Relaxed surfaces of Cd3ZnTe4 (P-43m)

Miller indices refer to the conventional cell with roughly a = 6.5 Å. A slab's termination, or an adsorbate's site, needn't be the most stable one. Unless it was free, the lattice is the bulk crystal's, which may come from another functional.

A (331) slab (21 Cd, 28 Te and 7 Zn atoms), relaxed in r2SCAN+rVV10 with the first 24 atoms held:
56
Lattice="9.0601 0 0 4.53 19.746 0 0 0 23.6761" pbc="T T F"
Te 9.06 13.466 10.129
Te 2.362 3.704 10.255
Te 6.698 3.704 10.255
Te 4.53 13.421 10.318
Zn 4.53 5.196 10.607
Cd 9.06 5.196 10.607
Cd 6.795 15.069 10.607
Cd 11.325 15.069 10.607
Te 9.06 19.701 11.599
Te 2.362 9.94 11.725
Te 6.698 9.94 11.725
Te 4.53 19.657 11.788
Cd 2.265 1.559 12.077
Cd 6.795 1.559 12.077
Zn 4.53 11.432 12.077
Cd 9.06 11.432 12.077
Te 4.53 6.191 13.069
Te 6.698 16.175 13.195
Te 11.422 16.175 13.195
Te 9.06 6.147 13.258
Cd 2.265 7.794 13.547
Cd 6.795 7.794 13.547
Zn 4.53 17.667 13.547
Cd 9.06 17.667 13.547
Te 9.06 0.872 7.095
Te 4.53 0.603 7.193
Te 6.914 10.744 7.156
Te 11.206 10.744 7.156
Cd 4.53 11.697 8.109
Cd 2.307 1.84 8.17
Cd 6.753 1.84 8.17
Zn 9.06 11.702 8.18
Te 9.06 7.088 8.629
Te 6.885 17.039 8.684
Te 11.235 17.039 8.684
Te 4.53 7.001 8.755
Zn 9.06 18.447 9.037
Cd 4.53 18.511 9.001
Cd 2.275 8.621 9.051
Cd 6.785 8.621 9.051
Cd 4.53 3.879 14.442
Zn 9.06 3.91 14.421
Cd 6.8 13.791 14.451
Cd 11.32 13.791 14.451
Te 4.53 12.265 14.67
Te 2.152 2.568 14.881
Te 6.908 2.568 14.881
Te 9.06 12.292 14.932
Zn 9.06 9.836 15.846
Cd 6.757 19.687 15.796
Cd 11.363 19.687 15.796
Cd 4.53 9.759 15.887
Te 4.53 18.155 16.159
Te 2.136 8.494 16.325
Te 6.924 8.494 16.325
Te 9.06 18.33 16.337
